Relaxed structures from a DFT study of a Si vacancy near the interface of SiO2 on the polar faces of 4H-SiC

They can include metastable forms and reference structures, such as a clean host or a free molecule. Learned potentials proposed many of the starting structures, and made any amorphous part.

A periodic cell (C91H8O63Si119, charge -1, net moment 1 μB), relaxed in r2SCAN:
281
Lattice="11.0972 0 0 -0.4268 11.089 0 -0.8096 0.6209 25.9901" pbc="T T T"
C 4.052 4.643 0.515
C 3.158 7.632 0.634
C 7.95 1.05 0.744
C 4.928 1.64 0.654
C 0.961 5.309 0.737
C 6.148 6.871 0.708
C 8.264 9.035 0.709
C 10.839 0.118 0.774
C 1.877 2.388 0.764
C 10.003 3.06 0.792
C 7.024 3.9 0.787
C 9.172 6.076 0.821
C 0.17 8.296 0.811
C 5.294 9.822 0.787
C 2.308 10.565 0.766
Si 3.618 2.904 1.244
Si 2.742 5.861 1.186
Si 5.731 5.14 1.312
Si 4.866 8.093 1.345
Si 7.022 10.329 1.284
Si 1.449 0.667 1.389
Si 6.59 2.186 1.364
Si 0.597 3.585 1.393
Si 8.727 4.328 1.404
Si -0.238 6.593 1.449
Si 7.843 7.33 1.368
Si 1.882 8.822 1.356
Si 9.969 9.504 1.395
Si 4.025 11.049 1.372
Si 9.62 1.374 1.509
C 2.737 5.853 3.138
C 6.59 2.166 3.248
C 3.614 2.906 3.166
C 5.722 5.125 3.208
C 7.862 7.33 3.244
C 4.865 8.081 3.222
C 1.889 8.807 3.243
C 7.023 10.323 3.197
C 4.025 11.044 3.245
C 1.458 0.672 3.264
C 9.589 1.4 3.342
C 0.611 3.614 3.267
C 8.729 4.37 3.272
C -0.238 6.578 3.298
C 9.983 9.524 3.273
Si 2.334 4.132 3.829
Si 4.439 6.352 3.837
Si 6.161 0.442 3.872
Si 3.175 1.186 3.864
Si 0.201 1.901 3.928
Si 8.294 2.656 3.917
Si 5.304 3.401 3.856
Si 10.438 4.851 3.901
Si 7.435 5.613 3.888
Si 1.473 7.075 3.877
Si 9.559 7.804 3.925
Si 6.58 8.58 3.855
Si 3.591 9.314 3.876
Si 0.603 10.029 3.894
Si 8.713 10.759 3.912
C 2.34 4.131 5.736
C 4.445 6.356 5.736
C 6.56 8.594 5.742
C 6.158 0.443 5.758
C 3.173 1.183 5.761
C 0.195 1.9 5.797
C 8.302 2.666 5.806
C 5.308 3.398 5.75
C 10.445 4.849 5.772
C 7.446 5.618 5.773
C 1.46 7.068 5.783
C 9.559 7.8 5.802
C 3.58 9.316 5.763
C 0.602 10.033 5.782
C 8.711 10.763 5.787
Si 1.472 0.668 6.409
Si 9.573 1.403 6.397
Si 6.586 2.164 6.39
Si 3.613 2.902 6.392
Si 0.641 3.628 6.385
Si 8.741 4.414 6.418
Si 5.737 5.131 6.378
Si 2.756 5.849 6.391
Si -0.268 6.564 6.419
Si 4.868 8.086 6.377
Si 1.882 8.798 6.402
Si 9.989 9.522 6.418
Si 6.996 10.292 6.401
Si 4.025 11.038 6.393
Si 7.811 7.373 6.52
C 1.473 0.664 8.295
C 9.581 1.395 8.263
C 6.613 2.176 8.268
C 3.623 2.895 8.288
C 0.668 3.611 8.26
C 8.849 4.502 8.323
C 5.743 5.139 8.251
C 2.762 5.84 8.282
C -0.341 6.472 8.327
C 4.854 8.097 8.256
C 1.863 8.768 8.287
C 9.988 9.52 8.29
C 6.983 10.313 8.278
C 4.02 11.038 8.287
Si 7.034 3.931 8.85
Si 6.237 6.923 8.816
Si 8.214 8.975 8.833
Si 7.878 0.927 8.914
Si 4.897 1.672 8.936
Si 1.927 2.389 8.924
Si 10.072 3.104 8.86
Si 4.059 4.622 8.919
Si 1.064 5.32 8.919
C 9.481 5.819 8.944
Si 3.182 7.564 8.914
Si 0.133 8.258 8.911
Si 5.297 9.798 8.911
Si 2.314 10.51 8.914
Si -0.674 11.244 8.911
C 9.221 6.045 10.453
C 10.073 3.072 10.717
C 6.992 3.846 10.694
C 7.887 0.92 10.822
C 1.922 2.397 10.833
C 4.051 4.603 10.826
C 1.077 5.321 10.821
C 6.167 6.823 10.759
C 3.196 7.56 10.819
C 0.192 8.281 10.794
C 8.306 9.046 10.77
C 5.313 9.78 10.816
C 2.33 10.514 10.804
C -0.658 11.262 10.8
C 4.889 1.646 10.866
Si 8.75 4.337 11.066
Si 7.904 7.281 11.263
Si 1.479 0.664 11.41
Si 9.598 1.409 11.447
Si 6.614 2.16 11.442
Si 5.782 5.1 11.377
Si -0.246 6.536 11.354
Si 4.915 8.047 11.44
Si 1.899 8.787 11.413
Si 10.01 9.533 11.382
Si 7.033 10.267 11.417
Si 3.614 2.896 11.497
Si 0.619 3.607 11.459
Si 2.781 5.835 11.452
Si 4.029 10.99 11.47
C 8.761 4.354 12.795
C 7.932 7.253 13.207
C 1.486 0.669 13.272
C 5.828 5.077 13.267
C -0.279 6.52 13.263
C 1.887 8.787 13.293
C 10.026 9.552 13.259
C 7.031 10.271 13.314
C 9.593 1.447 13.431
C 6.632 2.173 13.379
C 0.578 3.617 13.416
C 2.794 5.85 13.363
C 4.931 8.046 13.393
C 4.029 10.974 13.398
C 3.596 2.914 13.466
Si 10.209 4.79 13.837
Si 7.651 5.442 13.766
Si 9.606 7.802 13.81
Si 8.369 2.884 13.856
Si 4.568 6.294 13.916
Si 1.424 7.061 13.879
Si 6.684 8.507 13.913
Si 0.625 10.034 13.884
Si 8.736 10.767 13.92
Si 6.182 0.418 13.952
Si 3.175 1.139 13.961
Si 0.233 1.865 13.995
Si 5.363 3.409 13.958
Si 2.261 4.186 14.043
Si 3.571 9.207 14.022
C 8.73 4.408 15.123
H 1.237 7.121 15.326
O 9.551 7.919 15.45
O 0.68 10.201 15.538
O 6.069 0.426 15.575
O 2.968 1.019 15.598
O 5.521 3.618 15.598
O 4.795 6.16 15.554
O 7.009 8.52 15.554
O 3.339 8.935 15.649
O 8.738 10.498 15.556
O 0.434 1.649 15.663
O 2.011 4.463 15.668
Si 8.498 8.977 16.099
Si 1.541 0.536 16.218
H 8.706 4.442 16.21
Si 5.197 4.911 16.515
Si 6.224 0.736 17.134
H 10.399 1.719 17.091
Si 2.412 5.125 17.097
O 2.445 6.742 17.092
Si 3.085 8.237 17.102
O 7.446 1.776 17.317
O 3.896 4.57 17.418
O 6.289 5.279 17.648
O 4.885 1.439 17.742
O 8.759 8.929 17.672
O 4.543 8.168 17.79
O 1.235 11.499 17.824
O 6.084 10.394 17.857
O 10.014 1.509 17.955
O 2.096 9.095 18.063
O 1.516 4.579 18.333
Si 8.606 2.14 18.381
O 8.733 3.762 18.512
Si 5.585 9.056 18.63
O 8.961 6.467 18.693
Si 8.399 7.974 18.918
Si 1.489 10.319 18.933
O 6.787 8.054 19.037
Si 4.566 2.206 19.138
Si 5.892 5.03 19.24
O 3.005 2.599 19.287
O 5.505 3.471 19.399
Si 8.71 5.064 19.478
O 0.075 10.018 19.648
Si 1.894 3.702 19.657
H 4.841 5.92 19.72
O 8.156 1.449 19.777
O 4.87 9.547 19.982
O 7.235 5.221 20.128
O 0.538 2.992 20.196
O 9.058 8.583 20.249
O 2.519 10.66 20.161
O 4.981 1.156 20.287
O 9.805 4.857 20.641
Si 4.071 10.758 20.669
Si -1.003 9.687 20.807
O 2.437 4.651 20.885
Si 8.666 1.16 21.278
Si -0.509 3.593 21.294
O 9.245 10.975 21.301
O 9.532 2.462 21.726
O 1.046 6.694 21.758
O -0.235 9.02 22.068
O 7.348 0.933 22.212
Si 1.652 5.247 22.183
O 4.525 10.666 22.222
O 0.413 4.211 22.497
Si 0.19 7.636 22.763
Si 5.618 11.529 23.073
O 9.959 6.798 23.207
O 2.528 5.512 23.516
O 5.206 1.577 23.825
O 1.139 7.921 24.047
O 8.828 4.467 24.105
O 4.106 3.708 24.235
O 9.751 2.039 24.327
O 5.071 6.001 24.318
O 3.926 8.191 24.277
O 6.665 8.258 24.286
O 2.371 10.122 24.338
O 8.7 10.384 24.341
O 6.156 10.664 24.312
O -0.01 11.252 24.341
O 2.618 1.588 24.376
Si 9.581 5.886 24.484
Si 3.674 5.183 24.625
Si 4.072 2.211 24.763
Si 5.311 7.523 24.835
Si 2.431 8.568 24.779
Si 7.308 9.68 24.851
Si 1.489 11.327 24.917
Si 9.622 11.635 24.903
Si 8.787 3.132 25.059
O 7.43 2.156 25.332
O -0.101 5.679 25.293
O 8.536 6.772 25.359
H 0.986 3.019 25.659
H 6.246 4.509 25.683
H -0.662 8.871 25.706
H 4.452 10.454 25.685

A periodic cell (C91H8O63Si119, charge +1, net moment 1 μB), relaxed in r2SCAN:
281
Lattice="11.0972 0 0 -0.4268 11.089 0 -0.8096 0.6209 25.9901" pbc="T T T"
C 4.072 4.64 0.506
C 3.183 7.632 0.63
C 7.971 1.044 0.747
C 4.944 1.641 0.654
C 0.983 5.307 0.734
C 6.171 6.867 0.707
C 8.286 9.032 0.708
C 10.859 0.116 0.775
C 1.893 2.39 0.768
C 10.022 3.056 0.797
C 7.047 3.895 0.788
C 9.196 6.072 0.825
C 0.194 8.296 0.812
C 5.316 9.822 0.789
C 2.329 10.567 0.764
Si 3.637 2.904 1.232
Si 2.767 5.859 1.165
Si 5.749 5.134 1.291
Si 4.892 8.091 1.333
Si 1.909 8.825 1.341
Si 7.045 10.324 1.277
Si 1.468 0.667 1.38
Si 6.608 2.18 1.355
Si 0.612 3.587 1.39
Si 8.751 4.323 1.399
Si -0.213 6.592 1.437
Si 7.866 7.327 1.356
Si 9.991 9.503 1.382
Si 4.046 11.05 1.362
Si 9.641 1.371 1.504
C 2.764 5.85 3.13
C 6.611 2.158 3.249
C 3.63 2.904 3.165
C 5.74 5.115 3.197
C 7.894 7.321 3.249
C 4.898 8.077 3.224
C 1.92 8.813 3.237
C 7.047 10.312 3.206
C 4.049 11.043 3.244
C 1.478 0.677 3.264
C 9.609 1.398 3.345
C 0.625 3.621 3.279
C 8.752 4.367 3.281
C -0.206 6.58 3.3
C 10.01 9.523 3.276
Si 5.32 3.39 3.842
Si 2.353 4.131 3.819
Si 4.464 6.346 3.818
Si 1.513 7.08 3.843
Si 6.186 0.433 3.866
Si 3.197 1.184 3.854
Si 0.219 1.903 3.923
Si 8.311 2.649 3.91
Si 10.456 4.862 3.905
Si 7.446 5.599 3.858
Si 9.598 7.803 3.899
Si 6.614 8.569 3.853
Si 3.627 9.314 3.861
Si 0.632 10.035 3.878
Si 8.736 10.759 3.905
C 5.318 3.38 5.746
C 2.351 4.133 5.736
C 7.441 5.597 5.748
C 4.468 6.348 5.724
C 6.19 0.418 5.762
C 3.194 1.176 5.76
C 0.207 1.91 5.8
C 8.311 2.666 5.808
C 10.453 4.881 5.822
C 1.52 7.088 5.759
C 9.606 7.803 5.818
C 6.625 8.549 5.771
C 3.633 9.31 5.756
C 0.634 10.037 5.776
C 8.736 10.766 5.789
Si 1.49 0.68 6.399
Si 9.585 1.414 6.395
Si 6.595 2.142 6.386
Si 3.619 2.894 6.384
Si 0.65 3.637 6.378
Si 8.721 4.41 6.424
Si 5.729 5.108 6.36
Si 2.788 5.847 6.369
Si -0.171 6.604 6.364
Si 7.888 7.287 6.415
Si 4.904 8.067 6.372
Si 1.936 8.82 6.375
Si 10.021 9.546 6.395
Si 7.032 10.272 6.406
Si 4.053 11.033 6.389
C 5.7 5.104 8.242
C 1.472 0.683 8.289
C 9.568 1.43 8.265
C 6.582 2.12 8.266
C 3.602 2.887 8.285
C 0.622 3.674 8.251
C 8.687 4.536 8.325
C 2.772 5.861 8.264
C 7.93 7.17 8.319
C 4.901 8.063 8.264
C 1.933 8.807 8.262
C 10.016 9.51 8.271
C 7.038 10.241 8.294
C 4.042 11.021 8.287
Si 7.875 0.906 8.925
Si 4.878 1.651 8.946
Si 1.902 2.415 8.933
Si 10.01 3.177 8.871
Si 6.959 3.862 8.853
Si 4.025 4.599 8.924
Si 1.109 5.353 8.899
C 8.752 5.996 8.943
Si 6.148 6.805 8.903
Si 3.21 7.577 8.916
Si 0.246 8.334 8.873
Si 8.314 8.973 8.919
Si 5.317 9.779 8.927
Si 2.337 10.542 8.919
Si -0.668 11.283 8.914
C 9.068 6.073 10.456
C 10.034 3.09 10.717
C 6.945 3.832 10.694
C 0.177 8.278 10.741
C 7.864 0.915 10.829
C 1.888 2.411 10.829
C 4.013 4.606 10.823
C 1.029 5.351 10.777
C 6.13 6.819 10.787
C 3.18 7.569 10.813
C 8.284 9.03 10.797
C 5.297 9.779 10.826
C 2.311 10.52 10.799
C -0.682 11.269 10.794
C 4.858 1.644 10.87
Si 8.695 4.34 11.075
Si -0.322 6.545 11.291
Si 1.457 0.672 11.413
Si 5.746 5.085 11.403
Si 7.85 7.279 11.358
Si 1.885 8.792 11.411
Si 9.993 9.537 11.383
Si 7.007 10.272 11.444
Si 9.571 1.419 11.457
Si 6.582 2.152 11.46
Si 3.582 2.897 11.51
Si 0.58 3.619 11.452
Si 2.749 5.85 11.451
Si 4.885 8.059 11.472
Si 4.007 10.992 11.486
C 8.715 4.358 12.799
C -0.333 6.529 13.208
C 10.003 9.553 13.246
C 1.459 0.676 13.264
C 5.789 5.076 13.276
C 2.753 5.856 13.348
C 7.882 7.26 13.253
C 1.852 8.79 13.28
C 7.005 10.273 13.327
C 9.568 1.452 13.427
C 6.601 2.173 13.386
C 0.545 3.632 13.397
C 4.898 8.05 13.406
C 4.001 10.974 13.402
C 3.563 2.918 13.465
Si 10.171 4.798 13.825
Si 7.612 5.438 13.792
Si 9.572 7.808 13.816
Si 8.338 2.886 13.866
Si 4.529 6.296 13.929
Si 1.373 7.062 13.855
Si 0.598 10.043 13.885
Si 8.713 10.771 13.928
Si 6.153 0.422 13.972
Si 3.146 1.142 13.968
Si 0.209 1.874 13.994
Si 5.329 3.408 13.975
Si 2.225 4.193 14.046
Si 6.646 8.519 13.955
Si 3.533 9.209 14.035
C 8.704 4.414 15.128
H 1.161 7.106 15.3
O 9.532 7.926 15.447
O 0.649 10.212 15.528
O 6.043 0.427 15.584
O 2.941 1.02 15.596
O 5.493 3.623 15.602
O 4.763 6.16 15.554
O 6.987 8.538 15.582
O 3.292 8.932 15.644
O 8.731 10.498 15.554
O 0.418 1.663 15.65
O 1.971 4.472 15.659
Si 8.486 8.984 16.122
Si 1.514 0.543 16.228
H 8.689 4.449 16.215
Si 5.164 4.914 16.531
H 10.383 1.755 17.102
Si 2.372 5.129 17.1
O 2.406 6.746 17.066
Si 3.054 8.238 17.112
Si 6.207 0.737 17.151
O 7.432 1.776 17.316
O 3.855 4.571 17.411
O 4.866 1.438 17.747
O 6.259 5.285 17.651
O 8.758 8.933 17.685
O 4.52 8.17 17.778
O 1.209 11.501 17.825
O 6.071 10.389 17.854
O 9.996 1.514 17.954
O 2.069 9.101 18.062
O 1.48 4.577 18.331
Si 8.59 2.148 18.386
O 8.716 3.77 18.505
Si 5.565 9.053 18.63
O 8.946 6.472 18.696
Si 8.384 7.976 18.933
Si 1.466 10.323 18.943
O 6.77 8.053 19.027
Si 4.544 2.207 19.144
O 2.982 2.598 19.275
Si 5.875 5.033 19.252
O 5.482 3.476 19.395
Si 8.697 5.067 19.481
O 0.051 10.019 19.647
Si 1.871 3.698 19.655
H 4.823 5.926 19.728
O 8.145 1.456 19.781
O 4.846 9.546 19.976
O 7.221 5.222 20.131
O 0.519 2.989 20.201
O 2.499 10.662 20.165
O 4.961 1.159 20.294
O 9.036 8.588 20.266
O 9.792 4.859 20.643
Si 4.053 10.758 20.669
Si 10.079 9.691 20.814
O 2.427 4.649 20.877
Si 8.66 1.166 21.28
Si -0.523 3.598 21.299
O 9.24 10.982 21.312
O 9.517 2.47 21.74
O 1.059 6.704 21.759
O -0.237 9.028 22.072
O 7.344 0.93 22.217
Si 1.65 5.248 22.175
O 4.517 10.66 22.222
O 0.404 4.223 22.499
Si 0.202 7.647 22.757
Si 5.619 11.514 23.067
O 9.976 6.803 23.214
O 2.537 5.505 23.51
O 5.22 1.557 23.843
O 1.152 7.931 24.049
O 8.837 4.47 24.116
O 4.135 3.706 24.234
O 9.78 2.043 24.333
O 5.091 5.996 24.319
O 3.95 8.191 24.277
O 6.696 8.245 24.29
O 2.404 10.13 24.344
O 8.717 10.385 24.344
O 6.163 10.647 24.309
O 0.008 11.24 24.346
O 2.622 1.602 24.382
Si 9.602 5.884 24.479
Si 3.689 5.181 24.603
Si 4.085 2.209 24.755
Si 5.335 7.519 24.823
Si 2.453 8.571 24.765
Si 7.325 9.675 24.839
Si 1.509 11.329 24.908
Si 9.641 11.633 24.895
Si 8.806 3.129 25.054
O 7.456 2.144 25.339
O -0.081 5.665 25.297
O 8.568 6.775 25.369
H 0.995 3.027 25.663
H 6.275 4.502 25.683
H -0.638 8.869 25.706
H 4.479 10.455 25.686

A periodic cell (C91H8O63Si119, charge +1, net moment 1 μB), relaxed in r2SCAN:
281
Lattice="11.0972 0 0 -0.4268 11.089 0 -0.8096 0.6209 25.9901" pbc="T T T"
C 4.056 4.623 0.502
C 4.928 1.621 0.645
C 3.169 7.612 0.626
C 7.958 1.027 0.731
C 0.969 5.289 0.718
C 6.154 6.85 0.696
C 8.274 9.015 0.695
C 10.849 0.1 0.755
C 1.884 2.368 0.751
C 10.011 3.038 0.776
C 7.028 3.875 0.771
C 9.181 6.054 0.803
C 0.182 8.277 0.797
C 5.302 9.802 0.782
C 2.316 10.545 0.756
Si 3.623 2.885 1.225
Si 2.75 5.841 1.162
Si 6.592 2.16 1.34
Si 5.733 5.116 1.284
Si 7.851 7.309 1.339
Si 4.876 8.071 1.329
Si 1.894 8.804 1.338
Si 7.032 10.306 1.264
Si 1.457 0.647 1.369
Si 0.603 3.565 1.368
Si 8.734 4.304 1.374
Si -0.228 6.573 1.421
Si 9.981 9.488 1.366
Si 4.031 11.028 1.357
Si 9.631 1.352 1.484
C 2.744 5.83 3.125
C 6.592 2.135 3.233
C 3.616 2.883 3.158
C 5.722 5.097 3.189
C 7.874 7.304 3.225
C 4.878 8.056 3.22
C 1.903 8.789 3.234
C 7.033 10.294 3.193
C 4.033 11.019 3.243
C 1.467 0.654 3.255
C 9.599 1.376 3.324
C 0.617 3.595 3.252
C 8.731 4.343 3.25
C -0.226 6.558 3.278
C 9.999 9.509 3.252
Si 3.183 1.163 3.849
Si 5.306 3.371 3.832
Si 2.337 4.111 3.81
Si 7.432 5.58 3.834
Si 4.441 6.326 3.818
Si 1.486 7.056 3.849
Si 6.594 8.551 3.835
Si 6.17 0.412 3.857
Si 0.209 1.882 3.908
Si 8.296 2.622 3.878
Si 10.442 4.83 3.87
Si 9.579 7.792 3.871
Si 3.605 9.289 3.865
Si 0.618 10.012 3.872
Si 8.725 10.738 3.889
C 5.31 3.365 5.739
C 2.339 4.111 5.729
C 7.432 5.58 5.729
C 4.44 6.327 5.731
C 6.173 0.398 5.759
C 3.185 1.157 5.758
C 0.2 1.885 5.788
C 8.296 2.626 5.77
C 10.438 4.834 5.751
C 1.47 7.055 5.761
C 9.581 7.799 5.756
C 6.598 8.538 5.751
C 3.606 9.281 5.77
C 0.621 10.016 5.773
C 8.725 10.746 5.777
Si 8.725 4.366 6.343
Si 5.718 5.097 6.347
Si 1.481 0.656 6.395
Si 9.578 1.391 6.374
Si 6.587 2.125 6.368
Si 3.609 2.879 6.377
Si 0.637 3.617 6.365
Si 2.744 5.83 6.38
Si -0.254 6.557 6.365
Si 7.884 7.291 6.356
Si 4.889 8.044 6.374
Si 1.898 8.777 6.39
Si 10.01 9.523 6.387
Si 7.022 10.254 6.393
Si 4.037 11.008 6.387
C 8.766 4.529 8.249
C 5.704 5.101 8.24
C 1.479 0.663 8.291
C 9.57 1.419 8.254
C 6.605 2.131 8.258
C 3.61 2.877 8.283
C 0.642 3.621 8.251
C 2.703 5.837 8.289
C -0.441 6.507 8.283
C 8.021 7.158 8.273
C 4.926 8.03 8.278
C 1.88 8.753 8.289
C 10.012 9.538 8.28
C 7.037 10.226 8.293
C 4.039 11.002 8.291
C 9.145 6.061 8.469
Si 10.034 3.155 8.826
Si 7.005 3.893 8.814
Si 7.885 0.898 8.907
Si 4.887 1.65 8.933
Si 1.907 2.396 8.92
Si 4.004 4.605 8.915
Si 0.967 5.343 8.914
Si 6.23 6.784 8.891
Si 3.194 7.545 8.918
Si 0.135 8.257 8.903
Si 8.338 8.973 8.903
Si 5.321 9.761 8.921
Si 2.32 10.503 8.915
Si -0.666 11.277 8.902
C 10.051 3.124 10.695
C 6.986 3.87 10.672
C 7.882 0.918 10.822
C 1.902 2.423 10.832
C 4.022 4.621 10.828
C 0.983 5.362 10.834
C 6.232 6.812 10.797
C 3.206 7.565 10.829
C 0.171 8.295 10.801
C 8.322 9.03 10.806
C 5.317 9.78 10.83
C 2.323 10.524 10.806
C -0.667 11.293 10.799
C 4.881 1.658 10.865
Si 8.72 4.326 11.093
Si 1.475 0.686 11.416
Si 6.606 2.159 11.445
Si 5.763 5.099 11.402
Si 1.902 8.799 11.428
Si 10.02 9.567 11.416
Si 7.022 10.275 11.449
Si 9.582 1.432 11.451
Si 3.598 2.909 11.507
Si 0.6 3.631 11.471
Si 2.744 5.858 11.468
Si -0.296 6.605 11.477
Si 7.929 7.321 11.468
Si 4.926 8.061 11.478
Si 4.023 11 11.482
C 8.756 4.431 12.805
C 1.478 0.692 13.271
C 5.815 5.093 13.277
C 7.909 7.291 13.343
C 1.878 8.809 13.3
C 10.017 9.582 13.285
C 7.025 10.295 13.336
C 9.584 1.482 13.422
C 6.626 2.2 13.37
C 0.56 3.641 13.419
C 2.777 5.872 13.371
C -0.293 6.558 13.359
C 4.926 8.065 13.418
C 4.023 10.994 13.404
C 3.583 2.933 13.471
Si 7.626 5.462 13.824
Si 8.356 2.905 13.855
Si 10.203 4.813 13.879
Si 4.553 6.31 13.939
Si 1.434 7.095 13.924
Si 9.6 7.852 13.909
Si 0.623 10.065 13.903
Si 8.727 10.804 13.946
Si 6.171 0.447 13.972
Si 3.165 1.159 13.976
Si 0.229 1.888 14.005
Si 5.347 3.426 13.973
Si 6.656 8.556 13.998
Si 3.559 9.23 14.045
Si 2.245 4.208 14.061
C 8.709 4.403 15.132
H 1.263 7.172 15.369
O 9.54 7.996 15.531
O 0.675 10.228 15.545
O 6.059 0.468 15.583
O 2.957 1.041 15.605
O 5.524 3.635 15.6
O 4.795 6.168 15.562
O 6.988 8.603 15.624
O 8.729 10.562 15.579
O 0.429 1.672 15.66
O 1.975 4.498 15.67
O 3.326 8.949 15.655
Si 1.532 0.56 16.243
H 8.675 4.399 16.218
Si 8.481 9.06 16.175
Si 5.184 4.918 16.538
H 10.403 1.777 17.125
Si 2.391 5.142 17.115
O 2.445 6.758 17.099
Si 3.079 8.257 17.126
Si 6.221 0.768 17.155
O 7.451 1.801 17.314
O 3.871 4.564 17.405
O 6.272 5.292 17.662
O 8.747 9.009 17.738
O 1.646 0.429 17.839
O 4.884 1.473 17.752
O 4.545 8.19 17.784
O 6.077 10.417 17.856
O 10.009 1.535 17.974
O 2.089 9.122 18.068
O 1.492 4.591 18.337
Si 8.6 2.171 18.395
O 8.723 3.796 18.503
Si 5.576 9.082 18.64
O 8.948 6.507 18.694
Si 8.387 8.009 18.96
Si 1.472 10.335 18.955
O 6.774 8.08 19.05
Si 4.552 2.229 19.156
O 2.988 2.613 19.279
Si 5.885 5.053 19.265
O 5.485 3.499 19.417
Si 8.708 5.097 19.478
Si 1.877 3.71 19.664
H 4.833 5.951 19.73
O 0.056 10.018 19.651
O 8.14 1.475 19.782
O 4.842 9.572 19.975
O 7.235 5.247 20.136
O 0.523 3.002 20.201
O 2.497 10.681 20.179
O 4.962 1.176 20.3
O 9.039 8.598 20.299
O 9.809 4.885 20.632
Si 4.051 10.777 20.68
Si 10.087 9.707 20.829
O 2.431 4.663 20.881
Si 8.66 1.183 21.282
Si -0.521 3.617 21.296
O 9.252 11.008 21.307
O 9.509 2.497 21.728
O 1.053 6.716 21.752
O -0.233 9.042 22.086
O 7.347 0.936 22.216
Si 1.647 5.263 22.176
O 4.516 10.67 22.227
O 0.404 4.236 22.497
Si 0.19 7.647 22.759
Si 5.621 11.522 23.072
O 9.963 6.797 23.197
O 2.529 5.523 23.509
O 5.221 1.568 23.84
O 8.832 4.453 24.095
O 1.132 7.916 24.056
O 4.089 3.691 24.22
O 9.766 2.021 24.31
O 5.082 5.975 24.313
O 3.933 8.166 24.266
O 6.676 8.235 24.276
O 2.394 10.107 24.335
O 8.707 10.364 24.327
O 6.157 10.643 24.306
O -0.001 11.221 24.331
O 2.616 1.572 24.366
Si 9.591 5.871 24.462
Si 3.674 5.171 24.602
Si 4.067 2.196 24.748
Si 5.319 7.5 24.815
Si 2.44 8.55 24.764
Si 7.314 9.66 24.829
Si 1.498 11.305 24.9
Si 9.631 11.614 24.878
Si 8.798 3.111 25.035
O 7.447 2.126 25.323
O -0.093 5.652 25.278
O 8.551 6.759 25.347
H 0.995 2.998 25.646
H 6.246 4.481 25.666
H -0.643 8.854 25.692
H 4.46 10.433 25.679
